Relaxed structures: R-3m PtCoO2(0001) on I4/mcm CuAl2(110)

3 cells of PtCoO2(0001) on 1 of CuAl2(110), with [1-100] along [001]; the film is strained by +0.3% and −1.8% in the plane and +0.5% along its normal. The learned potential PET-MAD placed the film on the substrate, for up to three pairs of terminations. DFT then relaxed up to 6 Å on each side of the interface, with the rest of the substrate held and the rest of the film rigid, and the same atoms of each slab alone.

The interface (12 Al, 6 Co, 6 Cu, 12 O and 6 Pt atoms), relaxed in r2SCAN+rVV10:
42
Lattice="4.7912 0 0 2.3956 4.2355 0 0 0 35.84" pbc="T T F"
Al 4.788 2.121 6.647
Cu 1.197 0.002 7.086
Cu 3.594 0 7.082
Al 2.395 2.119 7.795
Al 4.79 0.754 9.188
Al 4.79 3.489 9.187
Al 2.396 2.118 10.521
Cu 1.198 0 11.274
Cu 3.593 0 11.274
Al 4.791 2.118 12.043
Al 2.365 0.737 13.329
Al 2.381 3.481 13.314
Al 4.181 2.091 14.92
Cu 1.049 0.269 15.386
Cu 5.837 3.912 15.381
Al 2.044 2.086 17.171
Al 4.444 0.672 17.404
Al 4.446 3.493 17.404
Pt 2.823 0.69 19.272
Pt 5.233 2.089 19.271
Pt 2.822 3.484 19.273
O 2.825 0.677 21.442
O 5.227 2.084 21.435
O 2.824 3.491 21.444
Co 4.434 0.672 22.408
Co 2.039 2.084 22.413
Co 4.434 3.496 22.41
O 1.248 0.67 23.387
O 3.647 2.084 23.386
O 6.04 3.498 23.386
Pt 1.256 0.674 25.389
Pt 3.652 2.086 25.389
Pt 6.048 3.497 25.389
O 1.258 0.676 27.359
O 3.653 2.087 27.359
O 6.049 3.499 27.359
Co 2.866 0.677 28.366
Co 5.261 2.089 28.366
Co 2.866 3.5 28.366
O 4.469 0.677 29.245
O 2.074 2.089 29.245
O 4.469 3.501 29.245

The strained slab of R-3m PtCoO2(0001) alone (6 Co, 12 O and 6 Pt atoms), relaxed in r2SCAN+rVV10:
24
Lattice="4.7912 0 0 2.3956 4.2355 0 0 0 23.04" pbc="T T F"
Pt 3.14 0.717 6.608
Pt 5.536 2.129 6.608
Pt 3.14 3.541 6.608
O 3.13 0.716 8.654
O 5.525 2.127 8.654
O 3.13 3.539 8.654
Co 4.737 0.716 9.627
Co 2.341 2.127 9.627
Co 4.737 3.539 9.627
O 1.553 0.714 10.608
O 3.948 2.126 10.608
O 6.344 3.538 10.608
Pt 1.552 0.715 12.612
Pt 3.948 2.127 12.612
Pt 6.343 3.538 12.612
O 1.553 0.717 14.582
O 3.949 2.128 14.582
O 6.345 3.54 14.582
Co 3.162 0.718 15.588
Co 5.557 2.13 15.588
Co 3.162 3.541 15.588
O 4.765 0.718 16.467
O 2.369 2.13 16.467
O 4.765 3.542 16.467

The interface (12 Al, 6 Co, 6 Cu, 12 O and 6 Pt atoms), relaxed in r2SCAN+rVV10:
42
Lattice="4.7912 0 0 2.3956 4.2355 0 0 0 35.84" pbc="T T F"
Al 4.783 0.748 6.576
Al 4.786 3.497 6.574
Al 2.391 2.121 7.825
Cu 1.195 0.005 8.71
Cu 3.589 0.005 8.713
Al 4.786 2.123 9.413
Al 2.392 0.781 10.809
Al 2.393 3.469 10.806
Al 4.791 2.118 12.133
Cu 1.198 0.001 12.899
Cu 3.593 0.002 12.912
Al 2.395 2.12 13.542
Al 4.794 0.742 15.016
Al 4.789 3.499 15.016
Al 2.395 2.121 16.149
Cu 1.197 0.002 17.171
Cu 3.593 0.004 17.165
Al 4.792 2.121 17.569
Pt 2.396 2.121 18.592
Pt 4.796 0.632 19.437
Pt 4.785 3.61 19.437
O 4.79 0.711 21.509
O 2.396 2.118 21.498
O 4.789 3.526 21.509
Co 1.611 0.723 22.466
Co 3.985 2.118 22.466
Co 6.403 3.514 22.465
O 3.213 0.705 23.447
O 5.606 2.119 23.448
O 3.212 3.531 23.447
Pt 3.212 0.706 25.448
Pt 5.608 2.118 25.448
Pt 3.212 3.53 25.448
O 3.213 0.708 27.418
O 5.609 2.12 27.418
O 3.213 3.532 27.418
Co 4.822 0.709 28.424
Co 2.426 2.121 28.424
Co 4.822 3.533 28.424
O 1.634 0.71 29.303
O 4.029 2.122 29.303
O 6.425 3.534 29.303
